Relaxed structures: amorphous Si64Al36 oxynitride with 37% N

A learned potential made each cell by melting and quenching, and set its density. DFT then relaxed only the atoms.

A cell of the glass (Al12N18O31Si20), relaxed in r2SCAN:
81
Lattice="9.9282 0 0 0 9.9282 0 0 0 9.9282" pbc="T T T"
N 6.905 0.172 0.064
N 0.978 4.447 0.266
O 5.264 7.882 0.334
Al 3.952 9.04 0.288
O 1.692 1.093 0.587
Si 9.407 3.63 0.639
O 7.942 7.582 0.552
N 0.731 7.219 0.761
Si 6.605 3.614 1.255
N 8.086 4.516 1.354
Si 1.356 5.682 1.427
Si 9.247 8.002 1.446
Si 7.427 0.5 1.614
N 9.189 9.757 1.601
Si 0.598 0.92 1.755
O 0.053 2.538 1.889
O 5.281 4.229 1.996
N 3.025 5.903 1.99
O 3.6 8.886 2.046
N 7.052 2.139 2.105
O 6.621 9.421 2.619
O 2.727 3.32 2.707
Si 3.84 4.487 2.771
Si 3.19 7.419 2.768
N 0.562 5.144 2.921
O 9.083 7.174 2.959
Al 8.379 5.19 3.109
Al 5.065 9.175 3.229
O 1.218 0.761 3.262
Al 1.075 3.283 3.329
O 4.669 7.432 3.58
N 1.801 7.737 3.696
Si 7.465 2.43 3.803
Si 0.553 6.587 3.88
O 8.572 3.636 3.983
O 8.241 1.124 4.254
O 4.335 0.199 4.42
N 4.283 4.781 4.413
Al 1.345 9.369 4.413
O 7.073 5.613 4.463
Al 5.384 6.221 4.646
O 6.12 2.744 4.7
O 1.063 3.047 5.155
Si 4.867 3.531 5.437
O 9.761 8.806 5.393
N 0.198 6.11 5.459
Al 8.447 0.184 5.655
O 7.069 9.099 5.77
O 2.213 0.025 5.863
Si 3.837 0.662 5.858
N 3.628 2.406 5.899
Al 0.137 4.358 6.08
O 5.512 6.981 6.198
Al 7.264 5.153 6.336
Si 2.086 2.746 6.545
Si 9.59 7.396 6.502
Si 6.74 7.872 6.732
O 8.485 3.815 6.821
N 5.58 4.277 6.895
N 8.04 6.781 6.916
N 9.313 1.058 7.033
O 4.702 0.229 7.101
Al 0.931 0.059 7.308
N 1.433 4.082 7.331
O 6.846 1.86 7.75
O 1.974 1.522 7.784
Si 8.407 2.295 7.758
N 0.565 8.146 7.766
O 6.483 8.57 8.189
Al 5.866 0.551 8.434
Si 5.064 3.808 8.425
Si 2.054 4.562 8.809
O 2.33 6.168 8.804
N 3.489 3.542 9.001
Si 1.482 7.553 9.093
O 8.951 2.76 9.268
O 2.567 8.714 9.268
Al 2.873 1.724 9.373
O 4.333 0.758 9.601
O 6.157 3.646 9.586
Si 6.712 8.435 9.84

A cell of the glass (Al12N18O31Si20), relaxed in r2SCAN:
81
Lattice="9.9282 0 0 0 9.9282 0 0 0 9.9282" pbc="T T T"
O 6.153 0.988 0.025
N 5.738 3.815 0.238
N 2.046 6.727 0.264
O 7.211 8.717 0.278
O 3.825 1.923 0.417
Al 7.518 4.144 0.407
Si 0.461 7.292 0.495
Si 3.547 7.513 0.73
N 4.676 6.234 0.852
O 2.203 4.029 1.039
Si 0.024 0.275 1.33
O 9.621 6.058 1.286
Al 6.925 0.123 1.522
O 1.189 1.335 1.494
Al 2.533 2.378 1.479
N 0.538 8.568 1.619
N 8.679 3.576 1.721
O 7.244 5.55 1.829
N 8.544 0.766 2.232
N 3.244 8.465 2.183
Al 5.565 5.678 2.322
Si 8.8 5.188 2.374
Si 8.219 2.347 2.749
O 6.511 2.066 2.963
Si 1.656 8.124 2.968
N 5.871 9.583 2.964
Si 4.562 8.547 3.246
O 3.151 2.262 3.337
O 4.719 4.4 3.35
N 1.927 6.555 3.608
N 5.093 6.89 3.604
Al 4.915 2.681 3.654
Al 3.422 5.555 4.035
N 9.114 5.284 4.051
O 1.023 9.088 4.097
Si 6.475 0.661 4.255
O 8.406 2.748 4.321
O 0.768 1.813 4.638
Si 2.193 2.512 4.741
O 2.189 4.2 4.765
Al 0.87 5.652 4.793
Al 9.872 0.239 4.916
O 4.195 8.737 4.882
N 7.858 0.047 5.108
N 5.331 1.603 5.118
Si 8.432 4.149 5.152
Si 5.019 7.346 5.24
O 4.037 6.159 5.835
O 7.013 4.306 5.886
O 6.337 7.737 6.069
O 9.016 7.842 6.201
Si 7.67 8.678 6.203
N 2.826 1.838 6.253
O 9.541 4.155 6.379
O 1.241 6.291 6.444
Si 4.547 1.58 6.636
O 0.602 9.893 6.631
Al 2.865 6.207 7.199
Al 0.582 7.885 7.151
Si 1.515 1.201 7.264
O 4.645 0.044 7.46
Al 6.511 4.025 7.529
O 2.525 8.015 7.48
N 5.319 2.555 7.826
O 0.497 2.303 7.878
O 7.437 9.199 7.859
Si 9.719 3.757 7.956
O 6.009 5.551 8.259
Si 3.343 9.202 8.253
O 2.277 0.457 8.496
O 8.158 3.812 8.602
N 3.38 5.079 8.582
O 0.707 4.724 8.852
N 9.672 7.723 8.9
Al 5.873 9.366 8.987
Si 8.516 8.908 9.161
Si 4.904 5.226 9.415
N 4.273 8.561 9.471
Si 5.164 2.329 9.566
O 9.282 0.293 9.717
Si 2.093 5.043 9.73

A cell of the glass (Al10N18O30Si21), relaxed in r2SCAN:
79
Lattice="9.8916 0 0 0 9.8916 0 0 0 9.8916" pbc="T T T"
O 5.737 3.075 0.195
N 4.903 0.381 0.315
Al 6.446 1.327 0.261
O 4.918 7.559 0.286
Al 3.192 0.854 0.519
O 8.221 4.377 0.455
O 1.074 4.997 0.834
N 8.954 7.278 0.978
Si 5.194 8.892 1.199
O 6.827 8.943 1.233
Al 2.776 5.383 1.305
O 6.194 5.54 1.322
Al 6.835 3.772 1.53
Al 9.282 5.475 1.546
O 2.217 9.701 1.514
O 7.228 1.885 1.842
O 2.634 7 1.839
Si 8.06 8.279 2.038
O 3.482 4.187 2.31
Si 2.667 8.477 2.488
O 8.703 9.644 2.701
N 4.358 8.908 2.771
O 4.427 1.758 2.894
O 6.01 3.859 3.112
N 8.492 5.055 3.138
Si 7.686 0.995 3.168
Si 4.45 3.338 3.266
O 7.37 7.501 3.367
Al 6.661 5.651 3.58
Si 4.754 0.387 3.794
O 1.742 8.447 3.835
N 6.444 0.25 4.101
O 8.504 2.013 4.107
O 5.005 6.093 4.09
O 0.962 1.19 4.696
Si 8.813 5.039 4.82
Al 7.102 8.553 4.839
N 4.064 3.59 4.926
Al 0.631 7.96 5.022
Si 4.077 5.303 5.095
N 3.813 0.742 5.249
O 2.573 5.821 5.222
Si 9.615 2.129 5.267
O 0.084 6.291 5.31
O 8.881 8.759 5.433
N 9.879 3.805 5.478
N 7.291 5.42 5.499
Si 2.148 0.694 5.694
Al 1.237 5.03 5.973
Si 3.971 2.389 6.208
O 6.364 7.803 6.243
N 1.271 9.106 6.562
N 9.092 1.263 6.746
O 4.65 5.759 6.686
Si 6.421 6.253 6.695
N 2.334 2.016 6.778
Si 9.356 9.48 6.858
N 4.837 2.946 7.497
O 2.039 5.103 7.673
O 3.244 7.574 7.834
O 7.958 3.583 7.864
Si 3.462 5.954 7.917
Si 2.033 8.65 8.105
O 8.89 8.595 8.148
Si 8.765 2.195 8.19
Si 1.929 1.979 8.417
N 9.411 5.811 8.535
N 6.613 5.937 8.456
N 0.428 2.716 8.74
O 2.232 0.262 8.779
Si 7.983 4.927 8.753
Si 4.44 3.307 9.047
Al 0.799 4.517 9.026
O 7.844 1.289 9.132
O 1.155 7.811 9.146
Si 9.468 7.404 9.209
N 4.052 5.215 9.395
N 2.998 2.554 9.614
Si 5.545 6.115 9.861

A cell of the glass (Al12N18O31Si20), relaxed in r2SCAN:
81
Lattice="9.9282 0 0 0 9.9282 0 0 0 9.9282" pbc="T T T"
Al 0.956 7.806 0.358
Si 8.309 2.309 0.507
Si 5.892 7.573 0.52
O 3.576 0.039 0.648
O 2.686 2.497 0.632
Al 3.364 4.131 0.593
O 7.353 8.385 0.63
O 0.053 2.551 0.656
N 6.568 6.041 0.773
O 7.515 3.581 1.086
Si 6.085 4.441 1.078
Al 8.212 6.744 1.096
Al 0.28 0.808 1.326
N 8.367 0.784 1.369
Si 3.143 7.027 1.432
Si 2.994 1.22 1.597
O 4.64 7.718 1.58
N 3.159 5.419 1.912
N 1.803 7.865 2.029
N 1.616 0.899 2.479
O 6.131 1.46 2.517
N 5.272 4.049 2.605
Si 7.531 0.762 2.827
O 8.503 6.904 2.791
O 3.786 1.623 3.054
Si 5.252 2.516 3.37
Si 3.955 4.955 3.357
O 9.825 9.019 3.511
O 7.302 9.243 3.493
Si 1.375 8.283 3.588
O 8.377 1.827 3.74
Si 8.474 8.138 3.788
Si 2.207 1.031 4.129
O 3.152 3.908 4.31
O 4.371 6.168 4.424
O 2.315 9.341 4.459
O 1.237 7.09 4.671
O 0.917 1.828 4.821
N 5.565 2.726 4.994
Si 9.277 1.781 5.068
O 7.244 5.299 5.11
N 8.429 7.774 5.469
O 3.184 1.426 5.56
Al 6.962 3.673 5.579
Al 3.924 3.232 5.76
O 8.795 0.517 5.914
O 8.666 3.009 5.973
Si 4.458 6.322 6.056
Si 7.459 6.503 6.128
Al 1.465 7.495 6.308
N 5.904 7.144 6.549
Si 8.736 9.011 6.598
O 3.172 7.188 6.724
O 5.183 9.796 6.77
N 4.078 4.866 6.942
Si 3.875 0.798 6.959
O 0.498 8.941 7.087
O 6.75 3.727 7.372
O 4.234 2.308 7.481
O 8.286 6.063 7.471
O 1.001 6.208 7.499
Si 6.007 8.577 7.531
Al 8.303 2.973 7.759
N 7.655 8.938 7.867
O 0.983 1.754 8.048
N 2.858 9.788 8.025
Al 5.141 3.754 8.079
Al 2.731 5.873 8.112
Si 1.171 0.166 8.275
Si 9.566 5.776 8.4
O 9.582 4.095 8.457
N 7.978 1.666 8.929
N 5.207 8.351 9.039
Al 1.08 3.106 9.221
O 2.215 4.495 9.163
Si 3.606 8.88 9.317
Al 8.121 9.774 9.52
N 2.73 7.343 9.601
N 0.402 9.557 9.727
N 5.002 3.994 9.813
N 9.621 6.549 9.883

A cell of the glass (Al12N18O31Si20), relaxed in r2SCAN:
81
Lattice="9.9282 0 0 0 9.9282 0 0 0 9.9282" pbc="T T T"
Al 5.133 2.234 0.064
Si 0.898 0.725 0.194
O 8.315 8.659 0.207
O 2.16 1.763 0.346
N 1.698 4.641 0.253
Si 0.028 4.797 0.387
Si 8.533 2.714 0.584
O 9.451 1.444 0.714
O 6.983 2.306 0.762
Si 8.529 7.258 1.084
Al 5.292 6.863 1.243
O 2.708 7.405 1.237
O 1.099 9.449 1.239
Si 2.622 5.702 1.328
N 4.296 5.336 1.35
O 4.346 2.708 1.659
N 9.125 3.896 1.777
N 7.082 6.505 1.895
Al 2.841 1.803 2.087
Si 2.294 8.756 2.097
N 3.429 0.061 2.315
O 9.499 7.439 2.337
Si 4.773 4.231 2.601
Al 7.716 4.88 2.595
O 5.268 8.005 2.63
Al 6.92 1.972 2.67
O 6.395 3.692 2.714
O 1.862 5.499 2.717
O 6.053 0.562 2.864
O 1.352 2.302 2.869
Si 4.808 9.542 3.18
Si 9.87 2.944 3.305
N 8.514 1.908 3.578
Si 6.348 6.85 3.629
O 1.828 8.461 3.689
O 3.877 3.611 3.864
N 5.21 5.633 3.866
Al 0.102 7.983 3.883
O 7.819 5.634 4.174
Al 1.499 5.279 4.359
N 0.089 4.1 4.504
O 9.242 9.347 4.47
O 6.77 7.921 4.752
N 4.508 9.381 4.845
Si 8.559 0.771 4.902
O 0.235 6.558 4.92
Si 4.263 4.786 4.993
Si 9.056 5.313 5.231
Al 2.73 9.218 5.328
N 2.823 5.441 5.547
N 6.999 0.518 5.736
Si 5.965 9.039 5.688
O 1.815 0.607 6.01
O 5.077 4.14 6.263
N 9.217 1.453 6.397
O 2.634 8.003 6.513
N 8.686 5.296 6.835
Si 2.627 6.465 6.901
Si 0.85 1.241 7.126
Si 7.655 1.347 7.075
N 5.811 8.35 7.271
O 8.976 8.042 7.614
O 7.043 2.701 7.695
O 1.439 2.576 7.83
Si 4.768 4.506 7.825
O 1.33 6.129 7.764
Al 7.738 4.278 7.883
N 4.023 6.069 7.858
Al 9.6 6.466 7.925
Si 5.435 6.929 8.094
O 6.267 5.332 8.299
O 7.628 0.272 8.389
N 0.473 0.199 8.576
Si 8.962 9.195 8.681
N 4.231 3.327 8.838
Al 6.025 9.313 8.856
Al 2.414 3.219 9.12
O 8.939 3.704 9.257
O 5.122 0.591 9.568
O 5.609 7.642 9.61
N 9.193 6.205 9.836

A cell of the glass (Al11N19O30Si21), relaxed in r2SCAN:
81
Lattice="9.9554 0 0 0 9.9554 0 0 0 9.9554" pbc="T T T"
N 8.863 6.211 0.206
Al 5.441 1.599 0.329
Si 4.67 4.397 0.288
N 7.225 8.792 0.389
O 1.062 2.862 0.518
Si 2.555 1.916 0.617
O 4.405 8.768 0.777
N 3.294 3.627 0.97
N 1.877 0.343 1.13
Si 1.769 4.332 1.08
O 5.351 5.595 1.096
Si 7.857 0.266 1.203
O 4.021 1.259 1.386
Al 0.5 9.182 1.558
Si 3.37 9.67 1.649
N 6.563 1.199 1.751
Al 9.629 6.045 1.988
Al 6.519 5.489 2.388
N 8.927 9.773 2.444
O 6.781 3.747 2.482
N 0.878 4.657 2.451
N 0.71 7.67 2.725
N 8.113 6.377 2.956
O 3.181 8.897 3.047
Si 6.444 2.299 3.055
Si 2.189 7.715 3.683
Al 8.921 8.053 3.712
O 0.213 2.295 3.866
Si 1.101 3.636 3.851
Al 9.131 0.925 3.969
O 2.625 3.022 4.018
O 5.822 5.888 4.001
O 3.062 6.404 3.951
O 7.607 1.843 4.279
N 5.351 2.454 4.444
Al 7.5 5.84 4.675
Al 4.362 5.831 4.971
O 9.081 9.435 4.975
Si 3.812 2.847 5.137
O 0.777 4.62 5.142
O 1.809 8.281 5.179
Si 6.77 2.834 5.443
O 7.484 4.251 5.374
O 8.35 7.199 5.357
O 4.037 4.305 5.763
O 5.513 0.023 6.344
O 4.905 6.665 6.42
N 3.3 1.73 6.481
Al 8.731 8.43 6.529
Si 0.923 5.066 6.675
Si 1.872 8.121 6.78
N 6.729 2.345 7.097
Si 4.107 0.35 7.155
N 1.969 6.449 7.212
O 9.457 5.417 7.302
O 0.432 8.754 7.272
Si 6.587 0.67 7.431
O 3.09 9.06 7.399
O 8.049 9.899 7.461
Si 2.084 2.264 7.699
N 1.865 3.986 7.667
Si 5.416 6.225 7.846
N 0.576 1.588 8.012
N 6.753 5.24 8.053
O 8.22 7.481 8.077
Si 6.857 3.555 8.423
Si 2.491 5.38 8.445
Al 9.717 0.061 8.457
Si 8.453 5.431 8.621
O 5.465 7.566 8.71
N 5.46 0.367 8.776
O 4.135 5.349 8.764
O 3.018 1.792 8.998
N 8.425 3.738 9.037
Al 9.632 2.5 9.344
N 5.615 3.205 9.537
Si 8.468 7.767 9.66
Si 5.644 8.789 9.683
O 9.82 8.749 9.838
O 8.706 1.054 9.913
O 1.781 5.553 9.924
